Relaxed surfaces of NaMo6Sb2 (I4/mmm)

Miller indices refer to the conventional cell with roughly a = 3.2 Å, c = 33.2 Å. A slab's termination, or an adsorbate's site, needn't be the most stable one. Unless it was free, the lattice is the bulk crystal's, which may come from another functional.

A (114) slab (30 Mo, 5 Na and 10 Sb atoms), relaxed in r2SCAN with the first 17 atoms held:
45
Lattice="4.5316 0 0 2.2658 16.7277 0 0 0 26.5662" pbc="T T F"
Mo 4.532 6.627 11.304
Mo 2.266 8.175 11.74
Sb 4.532 16.654 11.772
Mo 4.532 9.58 12.135
Mo 4.532 1.624 12.25
Mo 2.266 3.029 12.645
Sb 2.266 11.277 12.613
Mo 4.532 4.576 13.081
Na 4.532 13.659 13.283
Mo 2.266 6.013 13.485
Mo 4.532 7.561 13.921
Sb 2.266 16.04 13.953
Mo 2.266 8.966 14.316
Mo 2.266 1.01 14.431
Mo 4.532 2.415 14.826
Sb 4.532 10.664 14.794
Mo 2.266 3.962 15.262
Sb 2.266 3.145 6.029
Na 2.266 0.388 7.242
Mo 4.532 3.029 7.846
Mo 2.266 4.318 8.406
Mo 4.532 5.766 8.937
Mo 2.266 7.191 9.313
Sb 4.532 0.696 9.353
Mo 4.532 8.731 9.644
Sb 4.532 11.548 9.59
Mo 2.266 2.276 10.149
Mo 2.266 10.082 10.078
Na 2.266 14.034 10.247
Mo 4.532 3.629 10.422
Mo 2.266 5.201 10.969
Mo 4.532 5.389 15.597
Mo 2.266 6.96 16.144
Na 2.266 13.283 16.319
Mo 4.532 8.314 16.417
Mo 4.532 0.507 16.489
Mo 2.266 1.859 16.922
Sb 4.532 15.77 16.976
Sb 2.266 9.894 17.213
Mo 4.532 3.399 17.253
Mo 2.266 4.824 17.63
Mo 4.532 6.271 18.161
Mo 2.266 7.561 18.72
Na 4.532 10.202 19.324
Sb 4.532 7.444 20.537

A (114) slab (48 Mo, 8 Na and 16 Sb atoms), relaxed in r2SCAN with the first 16 atoms held:
72
Lattice="4.5316 0 0 2.2658 16.7277 0 0 0 33.1094" pbc="T T F"
Mo 4.532 2.415 14.826
Sb 4.532 10.664 14.794
Mo 2.266 3.962 15.262
Na 2.266 13.045 15.464
Mo 4.532 5.4 15.666
Mo 2.266 6.947 16.102
Sb 4.532 15.426 16.134
Mo 4.532 8.352 16.497
Mo 4.532 0.396 16.612
Mo 2.266 1.801 17.008
Sb 2.266 10.05 16.975
Mo 4.532 3.349 17.443
Na 4.532 12.431 17.645
Mo 2.266 4.786 17.847
Mo 4.532 6.333 18.283
Sb 2.266 14.812 18.315
Sb 2.266 3.28 6.021
Na 2.266 0.505 7.168
Mo 4.532 3.082 7.849
Mo 2.266 4.338 8.45
Mo 4.532 5.77 9.014
Sb 4.532 0.707 9.296
Sb 4.532 11.497 9.341
Mo 2.266 7.188 9.399
Mo 4.532 8.717 9.666
Na 2.266 13.933 9.862
Mo 2.266 10.097 9.996
Mo 2.266 2.27 10.144
Mo 4.532 3.621 10.451
Mo 2.266 5.2 11.03
Mo 4.532 6.608 11.421
Sb 4.532 16.602 11.681
Mo 2.266 8.23 11.761
Mo 4.532 9.614 12.101
Mo 4.532 1.566 12.206
Sb 2.266 11.341 12.463
Mo 2.266 2.991 12.637
Na 4.532 13.632 12.922
Mo 4.532 4.548 13.143
Mo 2.266 6.002 13.554
Mo 4.532 7.596 13.936
Sb 2.266 16.02 13.918
Mo 2.266 8.997 14.319
Mo 2.266 1.008 14.433
Mo 2.266 7.74 18.676
Mo 4.532 16.479 18.791
Mo 4.532 1.152 19.174
Sb 4.532 9.456 19.192
Mo 2.266 2.746 19.555
Mo 4.532 4.2 19.966
Na 2.266 11.844 20.188
Mo 2.266 5.757 20.472
Sb 4.532 14.135 20.647
Mo 4.532 7.182 20.904
Mo 2.266 15.862 21.009
Mo 2.266 0.519 21.348
Sb 2.266 8.874 21.428
Mo 4.532 2.14 21.688
Mo 2.266 3.549 22.08
Mo 4.532 5.128 22.658
Mo 2.266 6.478 22.965
Mo 4.532 15.379 23.113
Na 4.532 11.542 23.247
Mo 4.532 0.031 23.443
Mo 2.266 1.561 23.711
Sb 4.532 8.041 23.813
Sb 2.266 13.979 23.769
Mo 4.532 2.978 24.096
Mo 2.266 4.41 24.659
Mo 4.532 5.666 25.261
Na 2.266 8.243 25.941
Sb 2.266 5.469 27.089

A (112) slab (30 Mo, 5 Na and 10 Sb atoms), relaxed in r2SCAN with the first 16 atoms held:
45
Lattice="4.5316 0 0 0 16.2609 0 0 0 25.6938" pbc="T T F"
Mo 2.266 11.118 10.962
Sb 0 12.864 11.208
Na 2.266 15.314 11.553
Sb 0 1.502 11.897
Mo 2.266 3.249 12.143
Mo 0 4.694 12.347
Mo 2.266 6.286 12.571
Mo 0 7.765 12.779
Mo 2.266 9.357 13.003
Mo 0 10.802 13.206
Sb 2.266 12.548 13.452
Na 0 14.998 13.796
Sb 2.266 1.187 14.141
Mo 0 2.933 14.387
Mo 2.266 4.379 14.59
Mo 0 5.97 14.814
Sb 0 2.934 6.718
Mo 2.266 4.004 7.781
Mo 0 5.415 7.988
Sb 2.266 12.705 8.2
Mo 2.266 6.921 8.301
Na 0 15.154 8.413
Mo 0 8.374 8.512
Mo 2.266 9.916 8.614
Mo 0 11.318 8.864
Sb 2.266 1.801 9.49
Mo 0 3.555 9.858
Mo 2.266 4.995 10.109
Mo 0 6.597 10.401
Mo 2.266 8.064 10.602
Mo 0 9.679 10.782
Mo 2.266 7.438 14.956
Mo 0 9.075 15.27
Mo 2.266 10.464 15.396
Sb 0 12.206 15.992
Mo 2.266 2.724 16.493
Na 2.266 15.152 16.591
Mo 0 4.121 16.75
Mo 2.266 5.701 16.86
Mo 0 7.165 17.04
Sb 0 1.328 17.173
Mo 2.266 8.677 17.372
Mo 0 10.062 17.683
Sb 2.266 10.474 19.384
Na 0 12.495 19.704

A (112) slab (60 Mo, 10 Na and 20 Sb atoms), relaxed in r2SCAN with the first 36 atoms held:
90
Lattice="9.0632 0 0 0 16.2609 0 0 0 26.0385" pbc="T T F"
Mo 0 8.396 10.88
Mo 4.532 8.396 10.88
Mo 2.266 9.988 11.104
Mo 6.797 9.988 11.104
Mo 0 11.433 11.307
Mo 4.532 11.433 11.307
Sb 2.266 13.18 11.553
Sb 6.797 13.18 11.553
Na 0 15.629 11.897
Na 4.532 15.629 11.897
Sb 2.266 1.818 12.242
Sb 6.797 1.818 12.242
Mo 0 3.565 12.488
Mo 4.532 3.565 12.488
Mo 2.266 5.01 12.691
Mo 6.797 5.01 12.691
Mo 0 6.602 12.915
Mo 4.532 6.602 12.915
Mo 2.266 8.08 13.123
Mo 6.797 8.08 13.123
Mo 0 9.672 13.347
Mo 4.532 9.672 13.347
Mo 2.266 11.118 13.551
Mo 6.797 11.118 13.551
Sb 0 12.864 13.796
Sb 4.532 12.864 13.796
Na 2.266 15.314 14.141
Na 6.797 15.314 14.141
Sb 0 1.502 14.486
Sb 4.532 1.502 14.486
Mo 2.266 3.249 14.732
Mo 6.797 3.249 14.732
Mo 0 4.694 14.935
Mo 4.532 4.694 14.935
Mo 2.266 6.286 15.159
Mo 6.797 6.286 15.159
Na 9.062 6.156 5.637
Sb 2.265 3.23 7.045
Sb 6.798 3.233 7.044
Mo 0 4.295 8.117
Mo 4.531 4.306 8.112
Mo 2.268 5.715 8.313
Mo 6.795 5.716 8.315
Mo 0.001 7.228 8.642
Mo 4.531 7.223 8.62
Sb 0 13.03 8.555
Sb 4.531 13.035 8.568
Mo 2.271 8.676 8.813
Mo 6.792 8.676 8.813
Na 2.263 15.489 8.822
Na 6.801 15.486 8.823
Mo 0 10.23 8.931
Mo 4.532 10.232 8.926
Mo 2.264 11.631 9.198
Mo 6.798 11.631 9.198
Sb 0 2.096 9.846
Sb 4.531 2.111 9.837
Mo 2.262 3.874 10.192
Mo 6.801 3.873 10.191
Mo 4.531 5.301 10.447
Mo 0 5.305 10.453
Mo 2.27 6.914 10.732
Mo 6.793 6.915 10.731
Mo 0.005 7.767 15.307
Mo 4.527 7.768 15.306
Mo 2.266 9.381 15.591
Mo 6.798 9.377 15.586
Mo 4.536 10.809 15.846
Mo 9.059 10.81 15.848
Sb 2.266 12.571 16.202
Sb 6.798 12.587 16.193
Mo 0 3.051 16.84
Mo 4.533 3.051 16.841
Mo 2.266 4.45 17.112
Mo 6.798 4.452 17.108
Mo 0.005 6.006 17.226
Mo 4.526 6.006 17.225
Na 4.534 15.454 17.217
Na 9.059 15.457 17.215
Mo 2.267 7.46 17.418
Mo 6.797 7.455 17.397
Sb 2.267 1.647 17.471
Sb 6.798 1.652 17.484
Mo 0.003 8.966 17.724
Mo 4.529 8.967 17.725
Mo 2.266 10.376 17.926
Mo 6.797 10.387 17.921
Sb 0 11.449 18.995
Sb 4.532 11.453 18.994
Na 6.799 8.526 20.401

A (111) slab (60 Mo, 10 Na and 20 Sb atoms), relaxed in r2SCAN with the first 34 atoms held:
90
Lattice="4.5316 0 0 -2.2658 32.2841 0 0 0 25.9475" pbc="T T F"
Mo 0 3.909 10.924
Mo 2.266 5.365 11.027
Mo 0 6.969 11.139
Mo 2.266 8.458 11.244
Mo 0 10.061 11.357
Mo 2.266 11.518 11.459
Sb 0 13.277 11.583
Na 2.266 15.744 11.757
Sb 0 18.212 11.93
Mo 2.266 19.971 12.054
Mo 0 21.427 12.157
Mo 2.266 23.031 12.269
Mo 0 24.52 12.374
Mo 2.266 26.124 12.487
Mo 0 27.58 12.59
Sb 2.266 29.339 12.713
Na 0 31.807 12.887
Sb 0 1.991 13.061
Mo 2.266 3.75 13.184
Mo 0 5.206 13.287
Mo 2.266 6.81 13.4
Mo 0 8.299 13.504
Mo 2.266 9.902 13.617
Mo 0 11.358 13.72
Sb 2.266 13.118 13.843
Na 0 15.585 14.017
Sb 2.266 18.053 14.191
Mo 0 19.812 14.314
Mo 2.266 21.268 14.417
Mo 0 22.872 14.53
Mo 2.266 24.361 14.634
Mo 0 25.965 14.747
Mo 2.266 27.421 14.85
Sb 0 29.18 14.974
Sb 0 19.259 6.674
Na 0 31.263 7.23
Sb 2.266 29.08 7.371
Mo 2.266 20.406 7.656
Mo 0 21.828 7.757
Sb 0 2.941 7.889
Mo 2.266 23.35 7.979
Mo 2.266 26.346 8.042
Mo 0 24.805 8.084
Mo 0 27.752 8.171
Sb 2.266 12.926 8.609
Na 0 15.387 8.643
Mo 2.266 4.185 8.793
Mo 0 5.599 8.856
Mo 2.266 7.144 9.046
Mo 0 8.602 9.154
Mo 2.266 10.16 9.176
Mo 0 11.574 9.348
Sb 2.266 18.331 9.519
Mo 0 20.114 9.748
Mo 2.266 21.569 9.906
Mo 0 23.192 10.09
Mo 2.266 24.674 10.193
Mo 0 26.304 10.236
Mo 2.266 27.768 10.241
Sb 0 29.533 10.325
Na 2.266 32.078 10.254
Sb 2.266 2.156 10.69
Sb 2.266 1.807 15.447
Mo 0 3.567 15.503
Mo 2.266 5.025 15.541
Na 2.266 31.671 15.485
Mo 0 6.66 15.59
Mo 2.266 8.123 15.674
Mo 0 9.783 15.889
Mo 2.266 11.175 15.93
Sb 0 12.954 16.407
Mo 2.266 19.75 16.428
Mo 0 21.163 16.601
Mo 2.266 22.735 16.614
Mo 0 24.185 16.716
Na 2.266 15.906 16.783
Mo 2.266 25.742 16.923
Mo 0 27.161 16.945
Sb 0 18.392 17.181
Mo 2.266 3.56 17.602
Mo 0 4.965 17.715
Mo 2.266 6.529 17.691
Mo 0 8.002 17.763
Sb 2.266 28.414 17.858
Mo 2.266 9.524 18.013
Mo 0 10.927 18.237
Na 0 30.559 18.342
Sb 0 2.218 18.363
Sb 2.266 11.457 19.895
Na 0 13.502 20.066

A (110) slab (30 Mo, 5 Na and 10 Sb atoms), relaxed in r2SCAN:
45
Lattice="4.5316 0 0 -2.2658 16.1022 0 0 0 23.8832" pbc="T T F"
Na 0 0 6.553
Sb 2.266 2.999 6.739
Sb 0 13.103 6.739
Mo 0 4.356 7.542
Mo 2.266 5.761 7.506
Mo 0 10.341 7.506
Mo 2.266 11.746 7.542
Mo 0 7.322 7.649
Mo 2.266 8.78 7.649
Na 2.266 0 9.388
Sb 0 2.421 9.545
Sb 2.266 13.681 9.545
Mo 2.266 4.189 9.616
Mo 0 11.913 9.616
Mo 0 5.665 9.694
Mo 2.266 10.437 9.694
Mo 2.266 7.294 9.753
Mo 0 8.808 9.753
Na 0 0 11.942
Sb 2.266 2.42 11.942
Mo 0 4.168 11.942
Mo 2.266 5.623 11.942
Mo 0 7.307 11.942
Mo 2.266 8.795 11.942
Mo 0 10.479 11.942
Mo 2.266 11.935 11.942
Sb 0 13.682 11.942
Mo 2.266 7.294 14.131
Mo 0 8.808 14.131
Mo 0 5.665 14.189
Mo 2.266 10.437 14.189
Sb 0 2.421 14.339
Mo 2.266 4.189 14.268
Mo 0 11.913 14.268
Sb 2.266 13.681 14.339
Na 2.266 0 14.496
Mo 0 7.322 16.234
Mo 2.266 8.78 16.234
Mo 0 4.356 16.341
Mo 2.266 11.746 16.341
Mo 2.266 5.761 16.377
Mo 0 10.341 16.377
Sb 2.266 2.999 17.144
Sb 0 13.103 17.144
Na 0 0 17.331

A (101) slab (48 Mo, 8 Na and 16 Sb atoms), relaxed in r2SCAN with the first 26 atoms held:
72
Lattice="6.4087 0 0 -1.6022 16.1817 0 0 0 27.5743" pbc="T T F"
Mo 0 10.037 11.629
Mo 3.204 10.037 11.629
Sb 0 13.244 11.948
Sb 3.204 13.244 11.948
Sb 1.602 1.986 12.438
Sb 4.806 1.986 12.438
Mo 1.602 5.193 12.757
Mo 4.806 5.193 12.757
Mo 1.602 8.278 13.064
Mo 4.806 8.278 13.064
Mo 1.602 11.331 13.368
Mo 4.806 11.331 13.368
Na 1.602 15.547 13.787
Na 4.806 15.547 13.787
Mo 0 3.582 14.207
Mo 3.204 3.582 14.207
Mo 0 6.634 14.51
Mo 3.204 6.634 14.51
Mo 0 9.72 14.817
Mo 3.204 9.72 14.817
Sb 0 12.927 15.137
Sb 3.204 12.927 15.137
Sb 1.602 1.668 15.626
Sb 4.806 1.668 15.626
Mo 1.602 4.876 15.946
Mo 4.806 4.876 15.946
Na 4.777 15.437 7.173
Mo -0.01 4.765 7.924
Mo 3.204 4.771 7.922
Sb 3.19 12.799 8.112
Sb 0.001 12.855 8.143
Mo 0.279 7.321 8.192
Mo 2.952 7.307 8.181
Mo 3.324 10.034 8.567
Mo -0.129 10.075 8.576
Sb 1.595 2.54 8.914
Sb 4.805 2.535 8.92
Na 1.62 15.317 9.534
Mo 4.805 5.592 9.614
Mo 1.595 5.551 9.674
Mo 4.811 8.549 9.91
Mo 1.603 8.6 9.988
Mo 4.807 11.586 10.134
Mo 1.598 11.622 10.193
Na -1.589 16.078 10.562
Mo -0.006 3.821 10.974
Mo 3.212 3.824 10.962
Mo 0.004 6.943 11.397
Mo 3.201 6.942 11.396
Mo 1.598 7.97 16.177
Mo 4.809 7.971 16.179
Mo 1.608 11.091 16.6
Mo 4.799 11.088 16.612
Na 1.589 15.016 17.012
Mo 0.004 3.291 17.382
Mo 3.204 3.327 17.44
Mo -0.001 6.313 17.586
Mo 3.199 6.364 17.664
Mo 0.007 9.362 17.9
Mo 3.206 9.321 17.96
Na 4.788 15.777 18.041
Sb 0.007 12.372 18.66
Sb 3.205 12.377 18.655
Mo 1.732 4.838 18.998
Mo 4.686 4.879 19.008
Sb 1.601 2.057 19.431
Mo 1.323 7.592 19.383
Mo 5.059 7.606 19.393
Sb 4.821 2.114 19.463
Mo 1.612 10.147 19.651
Mo 4.807 10.142 19.652
Na 1.632 15.658 20.401

A (314) slab (66 Mo, 11 Na and 22 Sb atoms), relaxed in r2SCAN with the first 39 atoms held:
99
Lattice="10.133 0 0 -1.0133 16.2293 0 0 0 26.2666" pbc="T T F"
Mo 4.053 9.614 11.029
Na 2.027 0.759 11.123
Mo 9.12 8.133 11.216
Mo 4.053 6.538 11.417
Sb 6.08 14.534 11.431
Mo 9.12 5.09 11.599
Mo 1.013 12.784 11.652
Sb 4.053 3.34 11.819
Mo 6.08 11.336 11.834
Mo 1.013 9.741 12.035
Na 9.12 0.886 12.128
Mo 6.08 8.26 12.221
Mo 1.013 6.665 12.422
Sb 3.04 14.661 12.437
Mo 6.08 5.217 12.604
Mo 8.106 12.911 12.657
Sb 1.013 3.467 12.824
Mo 3.04 11.463 12.839
Mo 8.106 9.868 13.04
Na 6.08 1.012 13.133
Mo 3.04 8.386 13.227
Mo 8.106 6.791 13.427
Sb 0 14.787 13.442
Mo 3.04 5.343 13.61
Mo 5.066 13.037 13.662
Sb 8.106 3.593 13.83
Mo 0 11.589 13.845
Mo 5.066 9.994 14.045
Na 3.04 1.139 14.139
Mo 0 8.513 14.232
Mo 5.066 6.918 14.433
Sb 7.093 14.914 14.448
Mo 0 5.47 14.615
Mo 2.027 13.164 14.668
Sb 5.066 3.72 14.835
Mo 7.093 11.716 14.85
Na 0 1.265 15.144
Mo 2.027 10.121 15.051
Mo 7.093 8.639 15.237
Na 0.888 14.397 6.383
Sb 8.198 13.201 6.856
Mo 2.859 11.962 7.853
Mo 8.117 10.749 8.044
Sb 5.002 13.775 8.064
Sb 3.172 3.51 8.153
Mo 3.271 9.241 8.233
Na 7.454 15.996 8.318
Mo 8.332 7.785 8.425
Mo 3.084 6.229 8.596
Mo 7.946 5.078 8.684
Mo 0.005 12.288 8.709
Mo 4.982 10.916 8.827
Mo -0.045 9.368 9.038
Mo 5.018 7.852 9.208
Na 4.916 0.984 9.252
Sb -0.02 3.39 9.302
Sb 2.065 14.298 9.327
Mo -0.072 6.312 9.406
Mo 7.096 12.508 9.552
Mo 5.038 4.933 9.656
Mo 2.003 11.032 9.892
Mo 7.082 9.484 10.056
Mo 2.023 8.006 10.235
Sb 9.12 14.369 10.351
Mo 2.017 4.947 10.518
Mo 7.075 6.454 10.466
Sb 7.135 3.209 10.636
Mo 4.041 12.664 10.621
Mo 9.123 11.203 10.864
Mo 2.023 7.051 15.402
Mo 7.105 5.59 15.646
Sb 4.011 15.045 15.631
Mo 9.129 13.307 15.748
Mo 4.072 11.8 15.801
Sb 2.026 3.885 15.916
Mo 9.123 10.248 16.031
Mo 4.065 8.769 16.21
Mo 9.143 7.222 16.374
Mo 6.109 13.321 16.611
Mo 4.05 5.746 16.715
Sb 9.081 3.956 16.94
Mo 1.085 11.942 16.861
Na 7.244 1.04 17.015
Sb 1.034 14.864 16.964
Mo 6.128 10.402 17.059
Mo 1.058 8.886 17.228
Mo 6.164 7.338 17.44
Mo 1.009 5.966 17.558
Mo 3.2 13.176 17.582
Mo 8.063 12.025 17.67
Mo 2.815 10.469 17.841
Na 3.692 2.257 17.948
Mo 7.875 9.013 18.034
Sb 7.974 14.744 18.114
Sb 6.144 4.479 18.203
Mo 3.029 7.504 18.223
Mo 8.288 6.292 18.414
Sb 2.948 5.053 19.41
Na 0.126 3.857 19.884

A (327) slab (72 Mo, 12 Na and 24 Sb atoms), relaxed in r2SCAN with the first 44 atoms held:
108
Lattice="11.5534 0 0 3.9992 16.3999 0 0 0 26.3015" pbc="T T F"
Sb 3.111 1.67 11.002
Mo 11.998 11.228 11.038
Mo 9.776 9.711 11.198
Mo 7.554 8.048 11.329
Mo 5.332 6.498 11.482
Mo 3.111 4.835 11.614
Mo 0.889 3.318 11.773
Sb 9.776 12.875 11.809
Na 11.998 15.389 11.842
Sb 10.22 1.502 11.875
Mo 7.554 11.059 11.911
Mo 5.332 9.542 12.07
Mo 3.111 7.879 12.202
Mo 12.442 6.329 12.355
Mo 10.22 4.667 12.486
Mo 7.998 3.149 12.646
Sb 5.777 1.333 12.747
Sb 5.332 12.707 12.682
Na 7.554 15.22 12.714
Mo 3.111 10.891 12.783
Mo 12.442 9.374 12.943
Mo 10.22 7.711 13.074
Mo 7.998 6.161 13.227
Mo 5.777 4.498 13.359
Mo 3.555 2.981 13.518
Sb 1.333 1.165 13.62
Sb 12.442 12.538 13.554
Na 14.664 15.051 13.587
Mo 10.22 10.722 13.656
Mo 7.998 9.205 13.815
Mo 5.777 7.542 13.947
Mo 3.555 5.992 14.1
Mo 1.333 4.329 14.231
Mo 10.665 2.812 14.391
Sb 7.998 12.37 14.427
Sb 8.443 0.996 14.493
Mo 5.777 10.554 14.529
Na 10.22 14.883 14.46
Mo 3.555 9.036 14.688
Mo 12.886 7.374 14.819
Mo 10.665 5.824 14.972
Mo 8.443 4.161 15.104
Mo 6.221 2.643 15.263
Sb 3.555 12.201 15.299
Sb 9.327 3.307 6.849
Mo 11.615 4.678 7.602
Sb 4.764 2.923 7.819
Na 9.457 0.344 8.128
Mo 9.347 5.664 8.265
Mo 11.701 7.134 8.25
Mo 7.166 4.093 8.402
Sb 11.738 12.741 8.391
Mo 11.339 10.003 8.661
Mo 9.332 8.525 8.889
Sb 12.02 2.204 9.009
Mo 7.118 7.026 9.032
Na 9.394 14.99 9.024
Mo 4.925 5.406 9.081
Mo 2.688 3.953 9.276
Sb 7.011 12.781 9.29
Mo 9.475 11.47 9.398
Mo 7.134 9.992 9.541
Mo 4.915 8.345 9.727
Mo 2.672 6.86 9.758
Mo 9.802 3.672 9.942
Sb 7.496 1.869 10.026
Mo 12.024 5.198 9.97
Na 4.977 15.318 10.194
Mo 4.927 11.276 10.297
Mo 2.705 9.838 10.376
Sb 14.171 12.796 10.391
Mo 12.029 8.215 10.54
Mo 7.549 5.002 10.728
Mo 9.797 6.678 10.682
Mo 5.323 3.493 10.854
Mo 12.891 10.375 15.472
Mo 8.42 7.193 15.621
Mo 10.667 8.874 15.565
Mo 6.196 5.651 15.759
Na 5.827 15.006 15.847
Sb 4.048 1.076 15.907
Mo 3.96 4.034 15.931
Mo 1.73 2.593 16.014
Mo 6.2 8.66 16.323
Sb 10.729 12.015 16.273
Mo 8.426 10.201 16.365
Mo 3.998 7.006 16.55
Mo 1.761 5.522 16.584
Mo 11.083 3.878 16.762
Mo 8.741 2.414 16.914
Sb 11.201 1.067 17.028
Mo 3.997 9.905 17.036
Na 12.626 15.36 17.063
Mo 11.101 6.845 17.246
Mo 13.303 8.462 17.231
Sb 6.24 11.673 17.264
Mo 8.901 5.355 17.439
Mo 6.894 3.904 17.658
Sb 6.449 1.179 17.938
Mo 11.028 9.769 17.902
Mo 8.864 8.201 18.044
Mo 6.513 6.712 18.069
Na 8.765 13.613 18.057
Sb 13.418 10.936 18.51
Na 3.929 13.145 18.545
Mo 6.579 9.163 18.691
Sb 8.845 10.599 19.429
Na 11.514 7.657 20.227

A (323) slab (72 Mo, 12 Na and 24 Sb atoms), relaxed in r2SCAN with the first 42 atoms held:
108
Lattice="11.5534 0 0 -4.888 16.1573 0 0 0 25.6348" pbc="T T F"
Sb -1.777 13.362 10.842
Mo 7.554 8.511 10.886
Mo 5.332 3.93 10.953
Mo 7.554 11.568 11.139
Mo 5.332 6.986 11.206
Sb 3.111 2.135 11.25
Mo 3.111 5.348 11.516
Mo 5.332 10.076 11.462
Na -3.999 15.791 11.489
Sb 5.332 13.289 11.728
Mo 0.889 3.856 11.838
Mo 3.111 8.438 11.772
Mo 3.111 11.494 12.025
Sb 10.22 2.062 12.136
Mo 0.889 6.913 12.092
Mo 0.889 10.003 12.347
Mo -1.333 5.274 12.402
Na 3.111 15.717 12.375
Sb 0.889 13.215 12.613
Mo 7.998 3.783 12.724
Mo -1.333 8.364 12.658
Mo -1.333 11.421 12.911
Sb 5.777 1.989 13.021
Mo 7.998 6.84 12.977
Mo 7.998 9.93 13.233
Mo 5.777 5.201 13.287
Na -1.333 15.644 13.26
Mo 5.777 8.291 13.543
Sb -3.555 13.142 13.499
Mo 3.555 3.71 13.61
Mo 5.777 11.348 13.796
Sb 1.333 1.915 13.907
Mo 3.555 6.766 13.863
Mo 3.555 9.856 14.119
Na 5.777 15.571 14.146
Mo 1.333 5.128 14.173
Mo 1.333 8.218 14.429
Sb 3.555 13.069 14.385
Mo -0.889 3.636 14.496
Mo -0.889 6.693 14.749
Mo 1.333 11.274 14.682
Sb 8.443 1.842 14.793
Na 6.924 1.234 6.8
Sb 9.365 3.14 7.066
Sb 0.096 13.01 7.539
Mo 0.134 4.548 7.627
Sb 4.7 3.01 7.944
Mo -0.193 7.255 7.894
Na -2.368 15.145 7.884
Mo 9.389 5.731 8.08
Mo -0.153 10.286 8.08
Mo 7.147 4.24 8.421
Mo -2.164 8.719 8.389
Sb 6.964 12.98 8.353
Mo -2.13 11.703 8.64
Mo 7.153 7.216 8.721
Mo 7.156 10.232 8.9
Mo 4.907 5.61 8.954
Na 4.95 15.666 9.148
Sb 0.453 2.3 9.296
Mo 2.633 4.173 9.28
Mo 4.895 8.625 9.285
Mo 2.722 7.149 9.51
Mo 4.922 11.593 9.517
Sb 2.632 13.141 9.469
Mo 2.693 10.187 9.744
Mo 0.452 5.53 9.819
Mo 9.809 3.962 9.995
Mo 0.476 8.581 10.043
Na 0.493 15.708 10.126
Sb 7.542 2.192 10.245
Mo 0.436 11.626 10.224
Mo -1.78 7.063 10.4
Mo 7.552 5.407 10.616
Mo -1.786 10.135 10.632
Mo 8.451 5.069 15.003
Mo -0.887 9.797 15.018
Mo 8.445 8.141 15.235
Mo 6.23 3.579 15.411
Sb -0.876 13.012 15.39
Na 1.284 15.653 15.509
Mo 6.19 6.623 15.592
Mo -3.143 11.242 15.639
Mo 6.213 9.674 15.816
Mo 3.972 5.017 15.891
Mo 1.744 3.611 16.118
Mo 3.943 8.055 16.125
Sb 4.034 2.063 16.165
Mo 1.77 6.579 16.35
Sb 6.213 12.904 16.339
Mo 4.033 11.031 16.355
Na -3.173 15.695 16.486
Mo -0.491 4.972 16.735
Mo 1.759 9.594 16.681
Mo -0.487 7.988 16.914
Mo 8.796 3.501 16.994
Mo 8.829 6.485 17.246
Mo -0.482 10.964 17.214
Sb -0.299 2.224 17.282
Mo 6.818 4.919 17.555
Mo -2.723 9.473 17.554
Mo 6.859 7.949 17.74
Sb 1.965 12.194 17.691
Na 9.033 0.059 17.751
Mo 6.531 10.656 18.007
Sb 6.57 2.194 18.096
Sb -2.699 12.064 18.569
Na -0.259 13.971 18.835

A (325) slab (72 Mo, 12 Na and 24 Sb atoms), relaxed in r2SCAN with the first 40 atoms held:
108
Lattice="11.5534 0 0 -0.4444 16.2548 0 0 0 25.1812" pbc="T T F"
Mo 3.555 4.927 10.691
Mo 7.998 11.158 10.728
Mo 5.777 6.433 10.932
Mo 10.22 12.665 10.969
Mo 7.998 8.086 11.152
Sb 0.889 14.472 11.168
Na 3.555 0.729 11.27
Sb 5.777 3.24 11.372
Mo 10.22 9.626 11.388
Mo 7.998 5.048 11.571
Mo 0.889 11.279 11.609
Mo 10.22 6.555 11.812
Mo 3.111 12.786 11.849
Mo 0.889 8.208 12.032
Sb 5.332 14.594 12.048
Na 7.998 0.85 12.15
Sb 10.22 3.362 12.252
Mo 3.111 9.748 12.268
Mo 0.889 5.169 12.452
Mo 5.332 11.401 12.489
Mo 3.111 6.676 12.692
Mo 7.554 12.907 12.73
Mo 5.332 8.329 12.913
Sb 9.776 14.715 12.929
Na 0.889 0.972 13.031
Sb 3.111 3.483 13.133
Mo 7.554 9.869 13.149
Mo 5.332 5.291 13.332
Mo 9.776 11.522 13.369
Mo 7.554 6.798 13.573
Mo 0.444 13.029 13.61
Mo 9.776 8.451 13.793
Sb 2.666 14.837 13.809
Na 5.332 1.093 13.911
Sb 7.554 3.605 14.013
Mo 0.444 9.991 14.029
Mo 9.776 5.412 14.212
Mo 2.666 11.644 14.25
Mo 0.444 6.919 14.453
Mo 4.888 13.15 14.49
Na 8.584 15.004 6.626
Sb 11.035 3.416 7.096
Sb 6.113 13.187 7.053
Na 1.903 1.323 7.492
Mo 11.23 6.157 7.617
Mo 3.839 11.693 7.649
Sb 4.158 3.448 7.864
Mo 1.796 7.658 7.895
Mo 4.002 9.092 8.029
Sb 10.822 13.42 7.984
Mo 1.704 4.739 8.175
Mo 6.169 10.666 8.223
Mo 4.005 6.177 8.388
Mo 8.358 12.177 8.464
Mo 6.242 7.712 8.67
Na 6.138 0.794 8.893
Mo 8.366 9.231 8.872
Sb 8.514 3.261 9.147
Mo 6.205 4.796 9.067
Mo 10.618 10.839 9.088
Mo 8.42 6.221 9.222
Sb 3.555 14.146 9.165
Mo 1.373 12.337 9.332
Mo 10.634 7.88 9.426
Mo 10.705 4.87 9.689
Mo 1.313 9.413 9.687
Na 10.656 0.661 9.882
Mo 3.552 10.992 9.945
Mo 5.735 12.558 10.014
Mo 1.371 6.373 10.096
Sb 8.007 14.349 10.171
Mo 3.556 7.98 10.339
Sb 1.364 3.11 10.391
Mo 5.783 9.498 10.574
Mo 2.66 8.579 14.607
Mo 4.887 10.097 14.842
Sb 7.078 14.967 14.79
Sb 0.436 3.728 15.011
Mo 7.072 11.704 15.085
Mo 2.707 5.519 15.168
Mo 4.891 7.085 15.236
Na 9.784 1.161 15.299
Mo 7.13 8.664 15.494
Mo 9.291 13.207 15.492
Mo 7.07 5.74 15.849
Mo 9.362 10.197 15.755
Sb 4.888 3.931 16.016
Mo 0.023 11.856 15.959
Sb -0.072 14.816 16.034
Mo 9.378 7.238 16.094
Mo 2.238 13.281 16.114
Na 2.75 1.028 16.288
Mo 0.077 8.846 16.309
Mo 2.201 10.365 16.511
Mo 0.085 5.899 16.717
Mo 4.438 11.9 16.793
Mo 2.273 7.411 16.958
Mo 6.739 13.338 17.006
Sb 9.174 4.657 17.197
Mo 4.441 8.985 17.152
Mo 6.647 10.419 17.286
Sb 4.285 14.629 17.318
Mo 4.604 6.384 17.532
Mo 8.766 11.92 17.564
Na 6.984 0.499 17.689
Sb 2.33 4.89 18.128
Sb 8.961 14.661 18.085
Na 11.412 3.073 18.556
